Relaxed structures from a DFT study of an ordered monolayer of the phosphonic acid C11H25O4P (R-PO(OH)2 → RPO3H* + ½ H2, R = 11-hydroxyundecyl) on bare Co(0001)

They can include metastable forms, forms that only their symmetry keeps from distorting, and reference structures, such as a clean host or a free molecule. Many lattices were held, and may come from another functional. Learned potentials proposed many of the starting structures, and made any amorphous part.

A slab (11 C, 16 Co, 24 H, 4 O and 1 P atoms, net moment 26.6 μB), relaxed in rev-vdW-DF2 with the first 8 atoms held:
56
Lattice="-4.9267 0 0 0 -4.2666 0 0 0 42" pbc="T T F"
Co -2.463 -2.844 1
Co 0 -2.844 1
Co -3.695 -0.711 1
Co -1.232 -0.711 1
Co -3.695 -3.555 3.001
Co -1.232 -3.555 3.001
Co -2.463 -1.422 3.001
Co 0 -1.422 3.001
Co -2.48 -2.853 5.033
Co -4.914 -2.845 5.048
Co -3.702 -0.704 5.041
Co -1.231 -0.704 5.022
Co -2.472 -1.415 6.929
Co -3.689 -3.588 7.04
Co -1.246 -3.534 6.956
Co -0.02 -1.422 6.963
O -0.88 -2.114 8.685
O -3.894 -3.742 9.126
P -4.849 -2.701 9.759
H -3.861 -0.72 9.859
O -3.992 -1.58 10.446
H -1.376 -0.073 10.662
C -0.95 -3.4 11.061
H -1.798 -2.698 11.166
H -4.306 -0.021 12.274
C -0.248 -3.621 12.405
H -4.784 -2.657 12.777
H -1.64 -0.89 13.042
C -1.193 -4.225 13.445
H -2.042 -3.535 13.622
H -4.575 -0.961 14.575
C -0.487 -0.261 14.765
H -0.021 -3.6 15.153
H -1.885 -1.77 15.446
C -1.402 -0.851 15.837
H -2.229 -0.145 16.051
H -4.758 -1.882 16.905
C -0.657 -1.178 17.13
H -0.17 -0.259 17.513
H -2.042 -2.685 17.836
C -1.543 -1.774 18.223
H -2.358 -1.065 18.467
H -4.875 -2.824 19.237
C -0.767 -2.121 19.492
H -0.269 -1.211 19.879
H -2.145 -3.633 20.193
C -1.631 -2.736 20.593
H -2.436 -2.027 20.869
H -0.031 -3.839 21.552
C -0.827 -3.125 21.835
H -0.323 -2.234 22.255
H -2.264 -0.345 22.494
C -1.689 -3.769 22.915
H -2.421 -3.039 23.311
O -0.912 -0.073 23.98
H -0.495 -3.61 24.476

A slab (11 C, 16 Co, 24 H, 4 O and 1 P atoms, net moment 26.6 μB), relaxed in rev-vdW-DF2 with the first 8 atoms held:
56
Lattice="-4.9267 0 0 0 -4.2666 0 0 0 42" pbc="T T F"
Co -2.463 -2.844 1
Co 0 -2.844 1
Co -3.695 -0.711 1
Co -1.232 -0.711 1
Co -3.695 -3.555 3.001
Co -1.232 -3.555 3.001
Co -2.463 -1.422 3.001
Co 0 -1.422 3.001
Co -2.46 -2.846 5.024
Co -3.711 -0.721 5.026
Co -0.019 -2.834 5.051
Co -1.217 -0.703 5.054
Co -3.71 -3.558 6.918
Co -2.466 -1.418 6.931
Co -1.274 -3.559 7.012
Co -4.905 -1.437 7.042
O -1.849 -3.977 8.899
O -4.886 -1.429 9.063
H -4.702 -2.677 9.823
P -0.794 -0.355 9.819
O -4.74 -3.54 10.404
H -2.262 -1.887 10.816
C -1.553 -1.152 11.241
H -3.004 -3.89 11.735
H -0.755 -1.735 11.735
C -2.254 -0.241 12.251
H -1.52 -3.821 12.708
H -3.598 -1.817 12.863
C -2.947 -1.061 13.342
H -4.546 -3.931 13.721
H -2.191 -1.636 13.913
C -3.785 -0.22 14.302
H -3.151 -3.716 14.779
H -0.155 -1.842 14.902
C -4.478 -1.049 15.383
H -1.213 -3.973 15.704
H -3.713 -1.577 15.986
C -0.446 -0.228 16.309
H -4.776 -3.697 16.789
H -1.728 -1.864 16.907
C -1.138 -1.061 17.387
H -2.805 -3.988 17.688
H -0.372 -1.577 17.998
C -2.044 -0.241 18.302
H -1.454 -3.71 18.789
H -3.34 -1.867 18.892
C -2.746 -1.07 19.377
H -4.403 -3.97 19.655
H -1.991 -1.584 19.999
C -3.653 -0.229 20.274
H -3.043 -3.724 20.779
H -0.01 -1.88 20.851
C -4.388 -1.05 21.324
H -3.661 -1.489 22.037
O -0.469 -0.298 22.028
H -0.03 -3.838 22.509

A slab (11 C, 16 Co, 24 H, 4 O and 1 P atoms, net moment 26.9 μB), relaxed in rev-vdW-DF2 with the first 8 atoms held:
56
Lattice="2.4633 4.2666 0 -4.9267 0 0 0 0 42" pbc="T T F"
Co -2.463 1.422 1
Co 0 1.422 1
Co -1.232 3.555 1
Co 1.232 3.555 1
Co -3.695 0.711 3.001
Co -1.232 0.711 3.001
Co -2.463 2.844 3.001
Co 0 2.844 3.001
Co -2.463 1.428 5.017
Co 0.007 1.444 5.029
Co 1.23 3.545 5.037
Co -1.237 3.551 5.051
Co -3.699 0.714 6.94
Co -1.212 0.708 6.899
Co -2.481 2.82 6.998
Co -0.01 2.871 7.046
O -2.538 2.181 8.888
O -0.137 3.07 9.12
H 1.04 4.222 9.6
P -1.24 2.18 9.701
O -0.728 0.663 9.799
H -1.968 3.71 11.342
H -3.471 1.626 11.446
C -1.582 2.68 11.402
H -0.623 2.712 11.95
C -2.585 1.754 12.096
H -2.14 0.747 12.206
H 1.421 3.259 13.354
C -3.019 2.27 13.469
H 0.073 1.121 13.56
H -2.125 2.448 14.099
C -3.967 1.317 14.195
H -3.469 0.334 14.32
H 0.01 2.816 15.435
H -1.329 0.686 15.644
C 0.504 1.832 15.56
H -3.536 2.021 16.196
C -0.445 0.879 16.283
H -2.412 4.163 16.412
H -1.401 2.378 17.518
C -0.907 1.395 17.646
H -2.745 0.261 17.724
H -0.023 1.587 18.285
C -1.86 0.443 18.365
H 1.092 3.723 18.487
H -2.769 1.959 19.613
C -2.317 0.955 19.73
H -1.743 4.153 19.763
C -3.323 0.029 20.412
H -1.439 1.084 20.389
H -0.406 3.296 20.553
H 0.748 1.593 21.642
C -3.791 0.566 21.759
O -2.42 4.077 22.317
H -2.942 0.607 22.469
H -2.081 3.206 22.597

A slab (11 C, 16 Co, 24 H, 4 O and 1 P atoms, net moment 26.9 μB), relaxed in rev-vdW-DF2 with the first 8 atoms held:
56
Lattice="2.4633 4.2666 0 -4.9267 0 0 0 0 42" pbc="T T F"
Co -2.463 1.422 1
Co 0 1.422 1
Co -1.232 3.555 1
Co 1.232 3.555 1
Co -3.695 0.711 3.001
Co -1.232 0.711 3.001
Co -2.463 2.844 3.001
Co 0 2.844 3.001
Co -2.46 1.427 5.022
Co 0.009 1.446 5.032
Co 1.234 3.544 5.042
Co -1.236 3.548 5.055
Co -3.699 0.713 6.941
Co -1.201 0.71 6.908
Co -2.479 2.81 7.011
Co -0.007 2.879 7.05
O -2.55 2.259 8.924
O -0.139 3.129 9.117
H -1.416 0.001 9.584
O -0.712 0.711 9.747
P -1.233 2.229 9.702
C -1.537 2.682 11.423
H -1.927 3.713 11.407
H -3.424 1.625 11.48
H -0.565 2.698 11.949
C -2.52 1.728 12.11
H -2.071 0.719 12.167
C -2.918 2.186 13.514
H 1.531 3.184 13.456
H 0.163 1.059 13.584
H -2.01 2.324 14.132
C -3.863 1.208 14.211
H -3.376 0.214 14.273
H 0.128 2.633 15.546
C 0.636 1.651 15.609
H -1.173 0.467 15.662
H -3.392 1.818 16.234
C -0.285 0.649 16.3
H -2.231 3.938 16.376
H -1.254 2.07 17.614
C -0.745 1.089 17.689
H -0.1 4.192 17.708
H 0.14 1.259 18.333
C -1.681 0.086 18.358
H 1.287 3.369 18.425
C -2.152 0.509 19.75
H -2.629 1.507 19.692
H -1.535 3.642 19.694
H -1.277 0.622 20.416
C -0.669 3.781 20.366
H -0.179 2.794 20.461
H -4.093 0.961 21.664
C -1.185 4.22 21.73
O -2.238 3.373 22.229
H -2.815 0.005 22.458
H -1.853 2.505 22.456

A slab (11 C, 20 Co, 24 H, 4 O and 1 P atoms, net moment 33 μB), relaxed in rev-vdW-DF2 with the first 10 atoms held:
60
Lattice="-6.1583 -2.1333 0 0 -4.2666 0 0 0 42" pbc="T T F"
Co -3.695 -4.978 1
Co -4.927 -2.844 1
Co -2.463 -2.844 1
Co 0 -2.844 1
Co -1.232 -0.711 1
Co -4.927 -5.689 3.001
Co -3.695 -3.555 3.001
Co -1.232 -3.555 3.001
Co -2.463 -1.422 3.001
Co 0 -1.422 3.001
Co -6.145 -4.984 5.024
Co -4.922 -2.846 5.03
Co -2.467 -2.832 5.046
Co -1.24 -0.723 5.039
Co -3.68 -4.98 5.06
Co -1.234 -3.538 6.929
Co -4.952 -5.715 6.979
Co -3.704 -3.551 6.975
Co -0.004 -1.444 6.953
Co -2.434 -1.377 7.058
O -4.564 -2.797 8.687
O -2.635 -1.183 9.138
P -3.614 -2.203 9.767
H -2.626 -4.176 9.903
H -5.178 -4.887 10.477
O -2.8 -3.333 10.49
C -4.639 -5.688 11.017
H -0.093 -0.743 10.96
H -3.978 -5.193 11.748
C -5.639 -2.349 11.716
H -0.94 -2.938 12.042
H -5.096 -3.121 12.29
C -0.404 -3.691 12.643
H -1.946 -0.936 12.636
H -5.958 -5.266 13.383
C -1.426 -4.561 13.372
H -3.008 -3.099 13.44
C -2.456 -3.744 14.15
H -0.906 -0.989 14.059
H -3.964 -5.292 14.26
H -1.934 -3.053 14.839
C -3.446 -4.594 14.945
H -5.021 -3.115 14.999
H -2.892 -5.237 15.655
C -4.478 -3.767 15.71
H -6.038 -5.263 15.799
H -3.959 -3.083 16.407
C -5.483 -4.607 16.496
H -0.812 -0.912 16.618
H -4.942 -5.286 17.181
H -1.922 -3.078 17.284
C -0.314 -1.628 17.298
H -5.908 -3.151 18.028
C -1.376 -2.458 18.019
H -2.833 -5.121 18.092
H -0.897 -3.16 18.725
C -2.381 -1.605 18.768
O -3.41 -2.47 19.301
H -1.887 -1.05 19.588
H -4.023 -1.915 19.817

A slab (11 C, 20 Co, 24 H, 4 O and 1 P atoms, net moment 33 μB), relaxed in rev-vdW-DF2 with the first 10 atoms held:
60
Lattice="-6.1583 -2.1333 0 0 -4.2666 0 0 0 42" pbc="T T F"
Co -3.695 -4.978 1
Co -4.927 -2.844 1
Co -2.463 -2.844 1
Co 0 -2.844 1
Co -1.232 -0.711 1
Co -4.927 -5.689 3.001
Co -3.695 -3.555 3.001
Co -1.232 -3.555 3.001
Co -2.463 -1.422 3.001
Co 0 -1.422 3.001
Co -3.685 -4.98 5.022
Co -4.937 -2.858 5.039
Co -2.457 -2.834 5.041
Co -0.01 -2.834 5.04
Co -1.212 -0.712 5.07
Co -4.925 -5.705 6.926
Co -3.707 -3.535 6.95
Co -1.243 -3.56 6.987
Co -2.496 -1.394 6.992
Co -6.128 -3.603 7.068
O -2.078 -4.319 8.714
O -0.147 -1.667 9.147
P -1.119 -0.647 9.787
H -0.125 -2.946 9.919
O -0.296 -3.787 10.505
H -2.654 -2.25 10.527
H -3.758 -4.268 11.011
C -2.124 -1.433 11.051
C -3.129 -4.785 11.76
H -1.442 -1.909 11.777
H -4.572 -2.075 12.113
H -2.589 -4.004 12.324
C -4.029 -5.585 12.704
H -5.58 -4.084 12.734
H -3.404 -1.874 13.43
C -5.038 -4.723 13.458
H -0.455 -4.058 13.563
H -4.505 -4.025 14.132
C -6.049 -5.542 14.26
H -1.401 -1.866 14.389
H -5.511 -1.964 14.94
C -0.869 -2.56 15.069
H -2.441 -4.041 15.152
H -0.305 -1.913 15.768
C -1.888 -3.385 15.853
H -3.442 -1.883 15.948
H -1.36 -4.065 16.547
C -2.887 -2.542 16.644
H -4.386 -4.091 16.77
H -2.339 -1.864 17.326
C -3.876 -3.383 17.451
H -5.468 -1.915 17.457
H -3.313 -4.002 18.174
C -4.925 -2.546 18.184
H -0.24 -2.002 18.255
C -5.935 -3.395 18.934
H -4.433 -1.855 18.892
O -0.79 -0.39 19.483
H -5.44 -3.962 19.745
H -1.405 -0.943 19.999

A slab (11 C, 20 Co, 24 H, 4 O and 1 P atoms, net moment 33 μB), relaxed in rev-vdW-DF2 with the first 10 atoms held:
60
Lattice="-6.1583 -2.1333 0 0 -4.2666 0 0 0 42" pbc="T T F"
Co -3.695 -4.978 1
Co -4.927 -2.844 1
Co -2.463 -2.844 1
Co 0 -2.844 1
Co -1.232 -0.711 1
Co -4.927 -5.689 3.001
Co -3.695 -3.555 3.001
Co -1.232 -3.555 3.001
Co -2.463 -1.422 3.001
Co 0 -1.422 3.001
Co -3.694 -4.984 5.009
Co -4.938 -2.857 5.027
Co -2.45 -2.854 5.037
Co -0.022 -2.837 5.057
Co -1.213 -0.701 5.064
Co -4.909 -5.698 6.922
Co -3.701 -3.561 6.933
Co -2.481 -1.425 6.933
Co -6.13 -3.565 7.031
Co -1.268 -3.556 7.055
O -1.569 -3.767 9.031
O -5.998 -3.503 9.017
H -5.553 -4.673 9.699
P -0.439 -0.18 9.813
O -5.403 -5.605 10.147
H -2.434 -2.295 10.86
H -3.145 -4.976 11.125
C -0.999 -0.75 11.427
C -2.379 -1.404 11.51
H -0.213 -1.429 11.807
H -0.97 -4.124 12.078
H -4.169 -3.296 12.596
H -4.832 -1.675 12.833
C -2.681 -1.768 12.966
C -4.06 -2.375 13.203
H -1.906 -2.467 13.34
H -2.58 -5.125 13.592
H -5.821 -4.21 14.366
H -0.311 -0.448 14.597
C -4.31 -2.693 14.677
H -3.533 -3.395 15.039
C -5.69 -3.282 14.958
H -4.18 -1.769 15.275
H -1.285 -2.963 16.104
H -1.933 -1.338 16.347
C -5.933 -3.587 16.436
C -1.157 -2.042 16.706
H -5.158 -4.288 16.802
H -5.804 -2.659 17.026
H -2.921 -3.866 17.751
H -3.576 -2.248 18.078
C -1.416 -2.372 18.178
C -2.804 -2.975 18.396
H -0.639 -3.074 18.538
H -1.307 -1.452 18.786
H -5.05 -3.481 19.848
C -3.08 -3.388 19.836
O -4.317 -4.115 19.966
H -2.299 -4.081 20.194
H -3.077 -2.506 20.503

A slab (11 C, 24 Co, 24 H, 4 O and 1 P atoms, net moment 39.8 μB), relaxed in rev-vdW-DF2 with the first 12 atoms held:
64
Lattice="-1.2317 6.3999 0 -4.9267 0 0 0 0 42" pbc="T T F"
Co -4.927 1.422 1
Co -2.463 1.422 1
Co -3.695 3.555 1
Co -1.232 3.555 1
Co -4.927 5.689 1
Co -2.463 5.689 1
Co -3.695 0.711 3.001
Co -1.232 0.711 3.001
Co -4.927 2.844 3.001
Co -2.463 2.844 3.001
Co -3.695 4.978 3.001
Co -1.232 4.978 3.001
Co -4.925 1.403 5.044
Co -3.682 3.544 5.026
Co -1.242 3.544 5.021
Co -4.923 5.701 5.025
Co -2.466 5.697 5.019
Co -2.469 1.429 5.085
Co -4.924 2.853 6.914
Co -3.705 4.969 6.922
Co -1.218 4.97 6.914
Co -3.71 0.701 7.036
Co -1.237 0.676 6.988
Co -2.448 2.89 7.052
O -2.302 2.941 9.096
O -1.279 0.559 9.159
O -3.736 0.776 9.162
H -0.28 0.777 9.346
P -2.478 1.527 9.632
C -2.378 1.548 11.428
H -5.563 5.821 11.42
H -3.055 5.848 11.498
H -1.434 2.079 11.652
H -3.192 2.197 11.8
C -2.404 0.169 12.102
C -5.031 6.004 12.372
H -4.483 3.924 12.562
H -4.39 0.356 12.933
H -2.056 4.027 12.887
H -1.876 0.254 13.067
C -4.951 4.711 13.187
C -1.357 4.199 13.724
H -0.709 2.147 13.938
H -4.262 4.867 14.04
H -3.209 2.156 14.247
H -1.823 4.986 14.351
C -1.206 2.923 14.553
C -2.523 2.367 15.089
H -1.807 0.342 15.328
H -5.451 3.112 15.402
H -4.325 0.334 15.55
H -3.029 3.138 15.701
C -2.345 1.102 15.928
C -3.663 0.507 16.419
H -4.187 4.862 16.524
H -1.689 1.328 16.789
H -1.772 4.867 16.768
H -4.184 1.243 17.06
C -4.704 5.591 17.175
C -1.086 4.976 17.629
H -4.055 5.746 18.056
O -0.802 3.686 18.205
H -1.58 5.631 18.373
H -1.627 3.332 18.585

A slab (11 C, 24 Co, 24 H, 4 O and 1 P atoms, net moment 39.5 μB), relaxed in rev-vdW-DF2 with the first 12 atoms held:
64
Lattice="-7.39 0 0 0 -4.2666 0 0 0 42" pbc="T T F"
Co -4.927 -2.844 1
Co -2.463 -2.844 1
Co 0 -2.844 1
Co -6.158 -0.711 1
Co -3.695 -0.711 1
Co -1.232 -0.711 1
Co -6.158 -3.555 3.001
Co -3.695 -3.555 3.001
Co -1.232 -3.555 3.001
Co -4.927 -1.422 3.001
Co -2.463 -1.422 3.001
Co 0 -1.422 3.001
Co -4.939 -2.854 5.043
Co -2.46 -2.854 5.021
Co -3.696 -0.719 5.022
Co -1.215 -0.726 5.037
Co -7.37 -2.839 5.061
Co -6.177 -0.706 5.069
Co -1.253 -3.571 6.936
Co -4.903 -1.426 6.947
Co -6.127 -3.559 7.043
Co -3.666 -3.558 6.956
Co -2.482 -1.428 6.951
Co -0.037 -1.441 7.058
O -5.755 -3.807 8.984
O -0.099 -1.406 9.067
H -0.5 -2.606 9.812
P -6.826 -0.236 9.839
O -0.584 -3.52 10.295
H -4.689 -2.304 10.586
H -4.006 -0.686 10.785
C -4.681 -1.424 11.254
C -6.089 -0.827 11.373
H -6.796 -1.555 11.815
H -2.701 -3.28 11.988
H -6.075 -4.223 12.053
H -2.047 -1.655 12.182
C -2.743 -2.387 12.638
C -4.155 -1.806 12.639
H -4.847 -2.537 13.104
H -4.183 -0.913 13.295
H -0.881 -0.033 13.472
H -0.152 -2.697 13.622
C -2.269 -2.747 14.047
C -0.883 -3.384 14.094
H -3 -3.443 14.504
H -2.278 -1.84 14.681
H -6.409 -0.999 14.893
H -5.695 -3.654 15.011
C -0.405 -3.724 15.507
C -6.401 -0.081 15.513
H -1.12 -0.152 15.991
H -0.402 -2.804 16.125
H -4.462 -1.925 16.206
H -3.777 -0.299 16.299
C -4.445 -1.007 16.826
C -5.856 -0.419 16.902
H -6.54 -1.127 17.408
H -5.848 -3.772 17.527
H -2.466 -2.673 17.659
O -2.469 -1.788 18.072
C -3.828 -1.331 18.181
H -4.45 -2.069 18.724
H -3.778 -0.426 18.81

A slab (11 C, 24 Co, 24 H, 4 O and 1 P atoms, net moment 39.9 μB), relaxed in rev-vdW-DF2 with the first 12 atoms held:
64
Lattice="-1.2317 6.3999 0 -4.9267 0 0 0 0 42" pbc="T T F"
Co -4.927 1.422 1
Co -2.463 1.422 1
Co -3.695 3.555 1
Co -1.232 3.555 1
Co -4.927 5.689 1
Co -2.463 5.689 1
Co -3.695 0.711 3.001
Co -1.232 0.711 3.001
Co -4.927 2.844 3.001
Co -2.463 2.844 3.001
Co -3.695 4.978 3.001
Co -1.232 4.978 3.001
Co -4.921 1.431 5.034
Co -2.464 1.424 5.022
Co -1.219 3.545 5.033
Co -4.906 5.686 5.04
Co -2.474 5.677 5.034
Co -3.712 3.564 5.077
Co -3.693 0.711 6.949
Co -1.231 0.701 6.937
Co -2.473 2.833 6.939
Co -1.216 4.993 6.917
Co -4.96 2.818 7.052
Co -3.665 4.994 7.09
O -5.242 2.874 9.009
O -3.485 4.784 9.111
H -1.849 4.93 9.715
P -4.687 4.076 9.785
O -5.845 5.15 10.036
H -2.572 2.246 10.493
H -3.989 1.371 11.081
C -3.308 2.208 11.32
C -4.111 3.516 11.395
H -1.337 0.373 11.824
H -3.495 4.329 11.816
H -4.984 3.396 12.059
C -2.578 1.955 12.638
C -1.933 0.576 12.737
H -1.81 2.738 12.78
H -3.966 6.214 12.763
H -1.162 5.136 13.239
H -3.282 2.083 13.483
H -5.14 1.16 13.904
C -1.045 0.434 13.973
C -1.705 5.432 14.159
H -2.537 4.708 14.268
H -4.62 3.593 14.634
H -1.613 0.715 14.88
H -4.854 6.017 15.244
C -5.699 5.312 15.364
C -5.157 3.899 15.553
H -1.072 3.188 15.656
H -3.157 2.051 15.916
H -1.312 5.634 16.276
H -3.371 4.453 16.646
C -4.213 3.741 16.747
C -3.672 2.315 16.859
H -4.515 1.608 16.97
H -4.745 4.017 17.68
H -1.872 2.853 17.946
H -2.734 0.144 18.021
O -2.043 0.832 17.966
C -2.692 2.118 18.007
H -3.199 2.265 18.981
